Relaxed structures: In0.125Al0.875N/Al0.75Ga0.25N on Al0.3125Ga0.6875N(0001)

Each layer is strained to the substrate's lattice, and an alloy is one quasirandom cell.

Bulk Al0.75Ga0.25N, strained in its (0001) plane (12 Al, 4 Ga and 16 N atoms), relaxed in r2SCAN+rVV10:
32
Lattice="6.314 0 0 -3.157 5.4681 0 0 0 9.9991" pbc="T T T"
N 3.16 3.639 0.647
N 1.581 0.914 0.694
N 4.732 0.916 0.704
N -0.003 3.643 0.65
Al 0.001 1.825 1.241
Al -1.581 4.554 1.23
Al 1.581 4.551 1.226
Al 3.155 1.828 1.252
N 0.003 1.783 3.133
N -1.614 4.578 3.123
N 1.614 4.573 3.126
N 3.154 1.824 3.154
Al 1.579 0.909 3.728
Al 4.736 0.912 3.716
Ga -0.002 3.646 3.722
Al 3.159 3.645 3.72
N 1.578 0.907 5.64
N 4.737 0.948 5.618
N 3.194 3.629 5.614
N -0.034 3.628 5.671
Al 0 1.818 6.217
Al 3.157 1.825 6.203
Al -1.584 4.557 6.229
Ga 1.585 4.557 6.232
N -0.001 1.861 8.112
N 3.157 1.865 8.101
N -1.582 4.518 8.134
N 1.58 4.519 8.191
Ga 1.581 0.914 8.732
Ga 4.733 0.92 8.745
Al -0.006 3.643 8.739
Al 3.162 3.642 8.742

A superlattice of the two layers (39 Al, 5 Ga, 4 In and 48 N atoms), relaxed in r2SCAN:
96
Lattice="6.314 0 0 -3.157 5.4681 0 0 0 30.2088" pbc="T T T"
N 1.713 0.849 0.561
N 4.601 0.849 0.559
N 3.157 3.641 0.637
N 0 3.797 0.67
Al 3.157 1.815 1.239
Al -1.596 4.584 1.223
Al 1.595 4.584 1.223
In -0.001 1.798 1.255
N -1.71 4.652 3.115
N 1.709 4.652 3.116
N 3.157 1.826 3.197
N 0 1.693 3.366
Al 1.587 0.905 3.846
Al 4.726 0.905 3.846
In 0 3.703 3.849
Al 3.157 3.668 3.775
N 3.157 3.649 5.705
N 1.59 0.896 5.759
N 4.724 0.896 5.759
N 0 3.646 5.971
Al 3.157 1.829 6.323
Al 0 1.796 6.371
Al -1.602 4.557 6.381
Al 1.601 4.557 6.381
N 3.157 1.838 8.212
N 0 1.809 8.283
N -1.604 4.558 8.26
N 1.603 4.558 8.26
Al 1.602 0.907 8.813
Al 4.711 0.907 8.813
Al 0 3.667 8.798
Al 3.157 3.638 8.851
N 1.715 0.852 10.681
N 4.598 0.852 10.681
N 0 3.793 10.7
N 3.157 3.635 10.756
Al -1.586 4.577 11.316
Al 1.585 4.577 11.315
In 0 1.811 11.354
Al 3.157 1.815 11.36
N -1.705 4.642 13.212
N 1.705 4.643 13.212
N 3.157 1.823 13.305
N 0 1.688 13.465
Al 1.59 0.898 13.942
Al 4.724 0.898 13.944
Al 3.157 3.663 13.878
In 0 3.697 13.96
N 3.157 3.641 15.816
N 1.595 0.89 15.851
N 4.72 0.89 15.855
N 0.001 3.641 16.077
Al 3.156 1.817 16.438
Al 0.002 1.783 16.453
Al -1.6 4.557 16.482
Al 1.6 4.556 16.486
N 0.002 1.755 18.347
N 3.155 1.818 18.35
N -1.63 4.578 18.362
N 1.63 4.575 18.37
Al 4.734 0.909 18.944
Ga -0.003 3.633 18.914
Al 1.58 0.905 18.952
Al 3.16 3.634 18.954
N 4.734 0.947 20.837
N 3.193 3.619 20.839
N 1.581 0.906 20.856
N -0.035 3.622 20.87
Al 0.001 1.817 21.428
Al 3.157 1.819 21.428
Al -1.58 4.552 21.436
Ga 1.581 4.551 21.44
N 0.001 1.86 23.318
N 3.157 1.86 23.317
N -1.578 4.517 23.339
N 1.578 4.517 23.397
Ga 1.578 0.911 23.943
Al -0.006 3.641 23.948
Al 3.163 3.642 23.94
Ga 4.737 0.918 23.952
N 3.161 3.643 25.833
N 1.578 0.915 25.902
N 4.737 0.918 25.908
N -0.003 3.642 25.853
Al 3.157 1.836 26.437
Al 1.585 4.549 26.419
Al -1.585 4.55 26.426
Al 0 1.829 26.459
N 3.156 1.84 28.321
N -1.621 4.571 28.313
N 1.621 4.57 28.31
N 0.001 1.792 28.36
Al 1.603 0.907 28.895
Al 4.711 0.906 28.893
Al 3.157 3.643 28.927
Ga 0.001 3.674 28.928

A superlattice of the two layers (39 Al, 6 Ga, 3 In and 48 N atoms), relaxed in r2SCAN:
96
Lattice="6.314 0 0 -3.157 5.4681 0 0 0 30.2088" pbc="T T T"
N -0.003 1.671 0.604
N -1.71 4.634 0.605
N 3.156 1.823 0.676
N 1.703 4.633 0.669
Al 1.566 0.907 1.263
Al 4.745 0.915 1.277
In -0.012 3.638 1.285
Al 3.162 3.655 1.269
N 1.573 0.914 3.191
N 4.743 0.919 3.199
N 3.162 3.653 3.183
N 0 3.647 3.414
Al 0.002 1.809 3.85
Al 3.157 1.832 3.77
Al -1.598 4.569 3.829
Al 1.602 4.569 3.823
N 3.157 1.839 5.668
N -1.599 4.568 5.716
N 1.601 4.567 5.712
N 0.002 1.817 5.756
Al 1.606 0.913 6.283
Al 4.71 0.912 6.28
Al 3.158 3.645 6.304
Al 0.002 3.677 6.265
N 1.716 0.857 8.153
N 4.6 0.857 8.151
N 3.158 3.64 8.218
N 0.001 3.8 8.17
In 0 1.818 8.829
Al 3.158 1.82 8.833
Al -1.585 4.581 8.789
Al 1.587 4.582 8.789
N -1.704 4.644 10.69
N 1.705 4.644 10.69
N 3.158 1.825 10.784
N 0 1.69 10.944
Al 1.591 0.9 11.424
Al 4.725 0.9 11.425
In 0.001 3.699 11.444
Al 3.158 3.665 11.361
N 1.595 0.89 13.339
N 4.72 0.89 13.343
N 3.157 3.642 13.304
N 0.001 3.641 13.565
Al 0.002 1.783 13.945
Al 3.157 1.817 13.929
Al -1.599 4.557 13.974
Al 1.6 4.556 13.979
N 0.002 1.754 15.843
N 3.155 1.817 15.846
N -1.63 4.576 15.857
N 1.63 4.574 15.865
Al 4.734 0.907 16.444
Ga -0.002 3.632 16.415
Al 1.58 0.904 16.452
Al 3.16 3.633 16.453
N 4.733 0.944 18.341
N 3.193 3.617 18.341
N 1.581 0.904 18.36
N -0.034 3.62 18.375
Al 0.001 1.814 18.935
Al 3.157 1.818 18.934
Al -1.581 4.549 18.943
Ga 1.581 4.549 18.95
N 0 1.857 20.829
N 3.157 1.859 20.827
N -1.58 4.512 20.848
N 1.579 4.513 20.909
Ga 1.579 0.907 21.454
Ga 4.735 0.914 21.466
Al -0.007 3.639 21.459
Al 3.163 3.639 21.46
N 1.579 0.909 23.413
N 4.734 0.912 23.423
N -0.003 3.64 23.368
N 3.16 3.639 23.363
Al 1.58 4.548 23.949
Al 0.001 1.824 23.963
Al 3.155 1.826 23.963
Al -1.58 4.55 23.952
N -1.612 4.574 25.846
N 1.61 4.57 25.85
N 0.002 1.785 25.853
N 3.154 1.823 25.855
Al 1.583 0.912 26.437
Al 4.729 0.915 26.427
Al 3.159 3.637 26.434
Ga -0.003 3.643 26.462
N 1.587 0.915 28.34
N 4.726 0.956 28.32
N 3.191 3.615 28.325
N -0.036 3.625 28.428
Al 0 1.791 28.932
Al 3.156 1.821 28.949
Al -1.606 4.574 28.934
Ga 1.604 4.573 28.94
